Relaxed structures from a DFT study of interstitial B at the metastable form of the coincidence interface of Si-terminated NiSi2(111) with O-terminated α-quartz SiO2(0001)

They can include metastable forms and reference structures, such as a clean host or a free molecule. Learned potentials proposed many of the starting structures, and made any amorphous part.

A slab (BNi37O48Si94, net moment 3.8 μB), relaxed in r2SCAN with the first 33 atoms held:
180
Lattice="9.52 3.2978 0 -7.616 6.5957 0 0 0 39.92" pbc="T T F"
Si -4.725 6.438 15.118
Si 0.007 7.894 15.111
Si -1.216 3.281 15.294
Si 3.422 4.505 15.457
O 3.299 1.285 15.722
O 0.062 6.481 15.89
O -1.65 4.631 16.091
O -0.281 2.346 16.247
O 0.057 9.114 16.187
O -5.008 5.403 16.331
O 2.869 5.795 16.277
O 3.897 3.492 16.68
Si -0.904 5.771 17.042
Si 3.814 1.872 17.183
Si 0.181 2.374 17.831
Si 2.185 5.782 17.799
Si 0.182 8.958 17.827
Si -5.48 5.61 17.904
Si 5.989 5.664 18.043
Ni -1.783 7.681 18.413
Ni 2.107 1.283 18.648
Ni 0.314 4.602 18.624
Ni 4.049 4.513 18.654
Ni 2.094 7.889 18.708
Ni -3.618 4.494 18.822
Ni 7.812 4.509 18.758
Si 5.904 3.304 19.25
Si 0.221 0.179 19.264
Si 2.149 3.438 19.348
Si -1.619 3.474 19.327
Si -3.626 6.698 19.329
Si 3.986 6.716 19.282
Si 0.19 6.78 19.31
O 2.369 9.024 6.499
O -2.164 7.371 6.632
O 0.916 4.117 6.867
O 5.605 5.748 6.883
O 2.714 2.305 7.58
O 7.406 3.978 7.662
O -0.724 0.845 8.048
Si 1.933 9.235 8.041
O 4.069 2.453 8.068
Si 1.757 3.571 8.133
Si -2.757 7.572 8.121
Si 6.478 5.287 8.162
O -3.751 6.402 8.602
O 0.889 8.163 8.631
O -2.023 3.091 8.764
O 2.731 4.644 8.853
O -6.351 6.036 9.073
O 0.667 3 9.193
O 5.405 4.817 9.287
O -1.661 7.82 9.286
Si -4.891 6.227 9.724
Si -0.813 3.175 9.828
Si -0.182 8.153 9.829
Si 3.929 4.664 9.935
O -0.832 4.637 10.509
O 7.405 2.965 10.628
O -4.494 4.936 10.627
O 2.664 0.95 10.655
O 3.831 3.347 10.868
O 3.706 5.944 10.896
O 0.284 7.014 10.874
O -1.082 2.079 10.985
Si 3.14 2.12 11.643
Si -0.284 5.693 11.583
Si 7.878 4.058 11.707
Si 4.321 7.211 11.66
O 3.11 7.995 12.37
O 1.821 2.612 12.456
O 0.936 5.097 12.481
O -1.555 6.094 12.495
O 4.262 1.534 12.649
O 9.089 3.49 12.604
O 6.622 4.4 12.685
O 5.378 6.713 12.795
Si 1.165 3.766 13.372
Si -2.433 7.061 13.414
Si 2.336 8.975 13.362
Si 5.899 5.457 13.666
O -0.311 3.441 13.963
O -3.43 6.055 14.233
O 1.318 8.036 14.206
O -6.096 6.475 14.271
O -1.41 7.941 14.334
O 4.643 4.796 14.465
O 2.167 3.958 14.629
O -2.599 2.598 14.846
Si -1.713 7.782 20.76
Si 2.132 1.245 20.898
Si 0.258 4.537 20.885
Si 4.039 4.472 20.883
Si 2.121 7.83 20.936
Si 7.846 4.53 20.963
Si -3.538 4.552 21.003
Ni 0.228 0.139 21.737
Ni -1.634 3.43 21.749
Ni 5.943 3.374 21.674
Ni -3.589 6.745 21.749
Ni 0.199 6.737 21.717
Ni 4.047 6.692 21.676
Ni 2.143 3.434 21.76
Si -5.487 5.613 22.438
Si 2.115 5.638 22.433
Si 5.957 5.596 22.415
Si 0.251 2.327 22.47
Si 4.037 2.327 22.464
Si -1.678 5.638 22.463
Si 0.229 8.92 22.451
Si 0.23 0.131 24.043
Si -1.661 3.431 24.037
Si 2.14 3.432 24.045
Si 5.939 3.407 23.992
Si -3.581 6.735 24.037
Si 0.207 6.735 24.021
Si 4.032 6.713 24
Ni 5.941 5.607 24.744
Ni 0.245 2.33 24.815
Ni 4.042 2.333 24.813
Ni -5.478 5.606 24.789
Ni -1.69 5.63 24.805
Ni 2.108 5.645 24.785
Ni 0.221 8.927 24.805
Si 4.023 4.538 25.523
Si 2.143 1.216 25.564
Si -3.576 4.501 25.564
Si 0.213 4.534 25.569
Si 7.848 4.535 25.556
Si -1.681 7.824 25.582
Si 2.128 7.834 25.57
Si 0.247 2.34 27.14
Si 4.041 2.328 27.142
Si -5.459 5.607 27.14
Si -1.692 5.645 27.137
Si 5.944 5.607 27.089
Si 2.108 5.656 27.127
Si 0.231 8.94 27.144
Ni 4.012 4.538 27.812
Ni 2.154 1.211 27.868
Ni -3.551 4.472 27.884
Ni 0.199 4.556 27.882
Ni 7.866 4.554 27.863
Ni -1.681 7.839 27.906
Ni 2.137 7.85 27.882
Si 2.108 3.439 28.648
Si 5.941 3.468 28.636
Si 0.24 0.146 28.704
Si -3.567 6.676 28.691
Si 4.026 6.721 28.691
Si 0.227 6.773 28.692
Si -1.656 3.417 28.772
Si 3.999 4.468 30.14
Si 2.189 1.3 30.228
Si 7.883 4.527 30.229
Si 0.182 4.659 30.246
Si -3.523 4.391 30.294
Si -1.758 7.902 30.347
Si 2.136 7.865 30.28
Ni 1.998 3.575 30.882
Ni 5.961 3.55 30.862
Ni 4.046 6.726 30.937
Ni 0.192 6.867 30.949
Ni 0.301 0.171 30.976
Ni -3.552 6.503 30.954
Ni -1.56 3.377 31.117
Ni 3.988 2.249 31.36
Si -1.634 5.676 31.788
Si 0.168 9.039 31.767
Si 0.357 2.289 32.021
Si 5.867 5.585 31.959
Si 1.914 5.778 32.009
Si -5.579 5.611 32.082
Ni 3.787 4.565 32.377
B -4.511 7.4 32.392
Si 2.57 2.671 33.124
Si -1.788 2.336 33.419
Si 9.155 3.529 33.391
Si -0.569 4.299 33.363
Si 3.809 6.751 33.353
